Relaxed surfaces of Nb10O23 (C2/m)

Miller indices refer to the conventional cell with roughly a = 15.7 Å, b = 3.9 Å, c = 15.3 Å, beta = 98.0°. A slab's termination, or an adsorbate's site, needn't be the most stable one. Unless it was free, the lattice is the bulk crystal's, which may come from another functional.

A (201) slab (20 Nb and 46 O atoms, net moment 1.5 μB), relaxed in r2SCAN:
66
Lattice="3.8223 0 0 -1.9111 18.3873 0 0 0 26.1354" pbc="T T F"
O 1.911 14.287 7.436
O 1.911 10.276 7.469
O 1.911 18.333 7.467
O 1.911 1.99 7.637
O 0 8.264 7.618
O 0 4.304 7.652
O 1.911 6 7.672
O 0 16.308 7.827
Nb 0 10.418 7.934
O 0 12.273 7.851
Nb 0 14.283 7.937
Nb 0 18.153 7.943
Nb 1.911 3.747 7.991
Nb 0 6.53 8.115
O 1.911 3.84 9.82
O 0 10.241 9.812
O 0 14.27 9.791
O 0 18.29 9.791
O 0 6.547 9.892
Nb 0 10.432 11.688
O 0 12.299 11.716
Nb 0 14.273 11.707
O 0 16.264 11.687
Nb 0 18.098 11.717
O 1.911 1.829 11.753
Nb 1.911 3.597 11.756
O 1.911 5.915 11.931
O 0 4.074 12.045
Nb 0 6.397 12.004
O 0 8.366 12.072
O 1.911 10.382 12.248
O 1.911 14.334 12.237
O 1.911 18.274 12.199
O 1.911 3.918 13.888
O 0 14.413 13.936
O 0 18.353 13.898
O 0 5.934 14.064
Nb 0 7.902 14.132
O 0 10.226 14.091
O 1.911 8.384 14.205
Nb 0 0.027 14.428
O 0 2.001 14.42
Nb 0 3.868 14.447
Nb 1.911 10.703 14.38
O 1.911 12.47 14.383
Nb 1.911 14.589 14.418
O 1.911 16.423 14.449
O 0 7.752 16.243
O 0 0.029 16.344
O 0 4.058 16.323
O 1.911 10.46 16.315
O 1.911 14.397 16.344
Nb 0 7.769 18.02
Nb 1.911 10.553 18.145
Nb 0 0.016 18.198
Nb 0 3.881 18.201
Nb 1.911 14.534 18.192
O 0 2.027 18.284
O 1.911 16.379 18.308
O 0 6.035 18.517
O 1.911 8.3 18.463
O 0 9.995 18.483
O 1.911 12.309 18.499
O 1.911 0.012 18.7
O 1.911 4.023 18.667
O 0 14.354 18.668

A (10-2) slab (30 Nb and 69 O atoms, net moment 4.4 μB), relaxed in r2SCAN:
99
Lattice="3.8223 0 0 0 32.3808 0 0 0 26.319" pbc="T T F"
O 0 17.118 7.22
O 1.911 23.649 7.577
O 0 29.943 7.749
O 1.911 4.26 8.358
O 0 2.21 8.516
O 1.911 8.46 8.729
O 0 10.225 8.734
Nb 0 4.289 8.824
O 0 6.231 8.797
Nb 0 17.073 8.917
O 1.911 12.501 8.989
O 0 14.772 9.051
Nb 1.911 10.578 9.237
O 1.911 16.47 9.196
Nb 0 8.073 9.269
O 0 19.009 9.262
Nb 1.911 23.503 9.267
O 1.911 21.242 9.442
Nb 0 29.988 9.442
Nb 1.911 14.359 9.468
O 0 22.894 9.533
O 0 27.766 9.65
O 1.911 25.44 9.713
Nb 0 20.802 9.834
O 0 31.89 9.794
Nb 0 1.364 10.11
Nb 1.911 27.255 10.074
O 1.911 29.582 10.051
O 1.911 1.396 10.637
O 0 3.82 10.609
O 0 7.972 11.012
O 1.911 10.492 11.032
O 1.911 14.206 11.238
O 0 16.961 11.276
O 0 20.694 11.611
O 1.911 23.359 11.632
O 0 29.539 11.948
O 1.911 27.386 11.951
O 0 1.516 12.398
Nb 1.911 29.574 12.365
O 1.911 31.608 12.613
O 1.911 3.34 12.711
Nb 0 3.881 12.683
O 0 5.8 12.784
Nb 1.911 1.027 12.927
O 1.911 8.146 13.042
Nb 1.911 10.368 13.047
Nb 0 16.88 13.045
O 0 9.876 13.088
O 1.911 12.253 13.159
O 0 14.631 13.231
Nb 0 7.626 13.274
Nb 1.911 14.138 13.272
O 1.911 16.36 13.277
Nb 1.911 23.479 13.392
O 0 18.707 13.535
Nb 0 20.626 13.636
O 1.911 21.167 13.608
O 1.911 25.279 13.706
O 0 22.991 13.921
Nb 1.911 27.314 13.954
O 0 27.349 14.371
O 1.911 29.501 14.368
O 1.911 1.147 14.687
O 0 3.813 14.708
O 0 7.545 15.043
O 1.911 10.301 15.081
O 1.911 14.015 15.287
O 0 16.535 15.307
O 0 20.687 15.71
O 1.911 23.11 15.682
Nb 0 23.143 16.209
Nb 1.911 29.633 16.245
O 1.911 27.306 16.268
Nb 0 3.704 16.485
O 0 24.998 16.525
O 1.911 31.448 16.606
O 0 29.122 16.669
O 0 1.613 16.786
O 1.911 3.265 16.877
Nb 1.911 10.148 16.851
Nb 0 26.9 16.877
Nb 1.911 1.004 17.052
O 0 5.498 17.057
O 1.911 8.037 17.123
Nb 1.911 13.928 17.082
Nb 0 16.434 17.05
O 0 9.734 17.268
O 1.911 12.006 17.33
Nb 0 7.433 17.402
O 0 18.275 17.522
Nb 0 20.218 17.495
O 0 14.282 17.585
O 1.911 16.047 17.59
O 0 22.297 17.803
O 1.911 20.247 17.961
O 0 26.944 18.57
O 1.911 0.858 18.742
O 0 7.388 19.099

A (101) slab (30 Nb and 69 O atoms, net moment 2.9 μB), relaxed in r2SCAN:
99
Lattice="3.8223 0 0 0 23.3859 0 0 0 31.8061" pbc="T T F"
O 0 20.911 7.443
Nb 1.911 20.643 7.982
O 1.911 18.885 8.303
O 1.911 1.792 8.493
O 0 16.918 8.636
Nb 1.911 16.976 9.117
O 0 6.72 9.488
O 1.911 15.083 9.498
O 1.911 21.369 9.66
O 1.911 4.401 9.819
O 0 13.176 9.933
Nb 0 4.925 10.082
Nb 1.911 2.092 10.178
O 1.911 11.315 10.291
Nb 1.911 13.369 10.286
O 0 2.659 10.656
O 1.911 0.412 10.925
O 1.911 17.596 10.857
O 0 9.261 11.035
Nb 1.911 9.797 11.299
O 1.911 7.601 11.445
Nb 0 7.069 11.485
Nb 1.911 21.883 11.558
O 0 22.101 11.985
O 0 5.107 12.057
O 1.911 13.801 12.095
O 1.911 20.074 12.084
O 1.911 3.102 12.464
Nb 1.911 18.225 12.688
Nb 0 3.085 12.94
O 1.911 10.357 12.984
O 0 18.365 13.179
O 1.911 16.312 13.302
O 0 1.314 13.45
O 0 7.614 13.52
O 1.911 22.637 13.597
Nb 1.911 14.559 13.856
Nb 0 22.815 14.099
O 0 14.628 14.365
O 1.911 12.613 14.649
O 0 3.792 14.694
O 0 20.935 14.689
O 1.911 18.89 14.797
O 0 10.184 15.085
Nb 1.911 10.699 15.052
Nb 0 7.887 15.296
Nb 0 19.169 15.252
O 1.911 8.415 15.67
O 0 17.161 15.844
O 0 0 15.903
O 0 6.225 15.962
O 1.911 14.971 16.136
Nb 0 15.499 16.51
Nb 0 4.216 16.554
O 0 13.202 16.721
Nb 1.911 12.687 16.755
O 1.911 4.496 17.009
O 0 2.451 17.117
O 0 19.594 17.112
O 1.911 10.773 17.157
O 0 8.757 17.442
Nb 0 0.571 17.707
Nb 1.911 8.827 17.95
O 1.911 0.749 18.209
O 0 15.772 18.286
O 0 22.072 18.356
O 1.911 7.074 18.504
O 0 5.021 18.627
O 1.911 13.029 18.822
Nb 0 20.301 18.866
Nb 1.911 5.161 19.119
O 1.911 20.284 19.342
O 1.911 3.312 19.722
O 1.911 9.585 19.711
O 0 18.279 19.749
O 0 1.285 19.821
Nb 1.911 1.503 20.248
Nb 0 16.317 20.321
O 1.911 15.785 20.361
Nb 1.911 13.589 20.507
O 0 14.125 20.771
O 1.911 5.79 20.949
O 1.911 22.974 20.881
O 0 20.727 21.15
Nb 1.911 10.017 21.52
O 1.911 12.071 21.515
Nb 1.911 21.294 21.628
Nb 0 18.46 21.724
O 0 10.209 21.873
O 1.911 18.985 21.987
O 1.911 2.017 22.146
O 1.911 8.303 22.308
O 0 16.666 22.318
Nb 1.911 6.41 22.689
O 0 6.468 23.17
O 1.911 21.594 23.313
O 1.911 4.501 23.503
Nb 1.911 2.743 23.824
O 0 2.475 24.363

A (201) slab (20 Nb and 46 O atoms), relaxed in RPBE:
66
Lattice="3.8533 0 0 -1.9267 18.6653 0 0 0 26.2738" pbc="T T F"
O 1.927 14.497 7.431
O 1.927 10.448 7.49
O 1.927 18.599 7.45
O 1.927 2.055 7.578
O 0 4.371 7.623
O 1.927 6.113 7.645
O 0 8.399 7.608
O 0 16.552 7.821
O 0 12.46 7.876
Nb 0 14.485 7.945
Nb 0 18.395 7.932
Nb 1.927 3.807 7.964
Nb 0 10.593 7.962
Nb 0 6.655 8.102
O 1.927 3.862 9.809
O 0 14.49 9.817
O 0 18.547 9.799
O 0 6.681 9.892
O 0 10.413 9.862
Nb 0 14.494 11.75
O 0 16.512 11.718
Nb 0 18.354 11.744
O 1.927 1.862 11.77
Nb 1.927 3.636 11.767
Nb 0 10.616 11.752
O 0 12.489 11.757
O 1.927 6.024 11.94
O 0 4.122 12.036
Nb 0 6.509 12.045
O 0 8.487 12.168
O 1.927 18.539 12.237
O 1.927 10.546 12.334
O 1.927 14.551 12.295
O 1.927 3.959 13.94
O 0 14.631 14.037
O 0 18.619 13.979
O 0 6.018 14.105
Nb 0 7.995 14.228
O 0 10.382 14.238
O 1.927 8.48 14.334
Nb 0 0.011 14.524
O 0 2.015 14.516
Nb 0 3.888 14.522
Nb 1.927 10.869 14.507
O 1.927 12.643 14.504
Nb 1.927 14.815 14.53
O 1.927 16.658 14.556
O 0 4.091 16.412
O 0 7.823 16.382
O 0 0.014 16.457
O 1.927 10.643 16.464
O 1.927 14.622 16.475
Nb 0 7.849 18.172
Nb 0 0.02 18.329
Nb 0 3.912 18.312
Nb 1.927 10.698 18.31
Nb 1.927 14.775 18.341
O 0 2.045 18.398
O 1.927 16.618 18.453
O 1.927 8.391 18.629
O 0 6.106 18.666
O 0 10.134 18.65
O 1.927 12.449 18.695
O 1.927 0.007 18.843
O 1.927 4.056 18.784
O 0 14.571 18.823

A (201) slab with H added as an adsorbate (1 H, 40 Nb and 92 O atoms), relaxed in RPBE with the first 66 atoms held:
133
Lattice="7.7066 0 0 -1.9267 18.6653 0 0 0 26.2738" pbc="T T F"
O 1.927 10.448 6.24
O 5.78 10.448 6.24
O 1.927 14.497 6.181
O 5.78 14.497 6.181
O 1.927 18.599 6.2
O 5.78 18.599 6.2
O 1.927 2.055 6.328
O 5.78 2.055 6.328
O 0 4.371 6.373
O 3.853 4.371 6.373
O 1.927 6.113 6.395
O 5.78 6.113 6.395
O 0 8.399 6.358
O 3.853 8.399 6.358
O 0 12.46 6.626
O 3.853 12.46 6.626
O 0 16.552 6.571
O 3.853 16.552 6.571
Nb 1.927 3.807 6.714
Nb 5.78 3.807 6.714
Nb 0 10.593 6.712
Nb 3.853 10.593 6.712
Nb 0 14.485 6.695
Nb 3.853 14.485 6.695
Nb 0 18.395 6.682
Nb 3.853 18.395 6.682
Nb 0 6.655 6.852
Nb 3.853 6.655 6.852
O 0 18.547 8.549
O 3.853 18.547 8.549
O 1.927 3.862 8.559
O 5.78 3.862 8.559
O 0 6.681 8.642
O 3.853 6.681 8.642
O 0 10.413 8.612
O 3.853 10.413 8.612
O 0 14.49 8.567
O 3.853 14.49 8.567
O 1.927 1.862 10.52
O 5.78 1.862 10.52
Nb 1.927 3.636 10.517
Nb 5.78 3.636 10.517
Nb 0 10.616 10.502
Nb 3.853 10.616 10.502
O 0 12.489 10.507
O 3.853 12.489 10.507
Nb 0 14.494 10.5
Nb 3.853 14.494 10.5
O 0 16.512 10.468
O 3.853 16.512 10.468
Nb 0 18.354 10.494
Nb 3.853 18.354 10.494
O 1.927 6.024 10.69
O 5.78 6.024 10.69
O 0 4.122 10.786
O 3.853 4.122 10.786
Nb 0 6.509 10.795
Nb 3.853 6.509 10.795
O 0 8.487 10.918
O 3.853 8.487 10.918
O 1.927 14.551 11.045
O 5.78 14.551 11.045
O 1.927 18.539 10.987
O 5.78 18.539 10.987
O 1.927 10.546 11.084
O 5.78 10.546 11.084
O 1.93 3.965 12.689
O 5.78 3.963 12.688
O 0.006 18.619 12.728
O 3.857 18.619 12.727
O 0.003 14.627 12.783
O 3.855 14.627 12.783
O -0.001 6.023 12.853
O 3.857 6.021 12.852
Nb 0 8.004 12.974
Nb 3.855 8.002 12.974
O 0.007 10.403 12.954
O 3.847 10.404 12.955
O 1.927 8.48 13.079
O 5.78 8.501 13.066
O 5.783 12.645 13.233
Nb 0.006 0.022 13.269
Nb 3.86 0 13.275
O 0.007 2.022 13.256
O 3.859 2.013 13.265
Nb 0 3.898 13.267
Nb 3.854 3.886 13.271
Nb 5.78 10.873 13.268
O 1.929 12.633 13.332
Nb 1.928 14.794 13.287
Nb 5.782 14.822 13.277
O 1.932 16.647 13.301
O 5.785 16.663 13.301
Nb 1.927 10.84 13.439
O -0.034 7.832 15.102
O 3.883 7.83 15.104
O 0.023 0.037 15.199
O 3.877 0.028 15.208
O -0.012 4.104 15.153
O 3.842 4.098 15.158
O 1.922 10.549 15.248
O 5.776 10.664 15.187
O 5.773 14.634 15.218
O 1.919 14.663 15.237
Nb 0.002 7.87 16.894
Nb 3.843 7.869 16.895
Nb 0.023 0.052 17.072
Nb 3.876 0.06 17.081
O -0.002 2.073 17.142
Nb -0.019 3.947 17.056
Nb 3.836 3.95 17.06
Nb 5.774 10.727 17.055
Nb 1.915 14.819 17.1
Nb 5.769 14.807 17.086
O 3.841 2.072 17.157
O 1.919 16.663 17.236
O 5.77 16.653 17.186
O 1.923 8.335 17.275
O -0.028 6.119 17.38
O 3.871 6.117 17.381
O 5.775 8.425 17.351
O -0.026 10.183 17.369
O 3.866 10.185 17.37
Nb 1.921 10.783 17.362
O 5.773 12.48 17.429
O 1.917 4.089 17.522
O 5.773 4.07 17.525
O 1.918 12.56 17.476
O 1.914 0.04 17.585
O 5.775 0.044 17.585
O -0.018 14.621 17.566
O 3.848 14.619 17.565
H 1.917 10.359 19.125
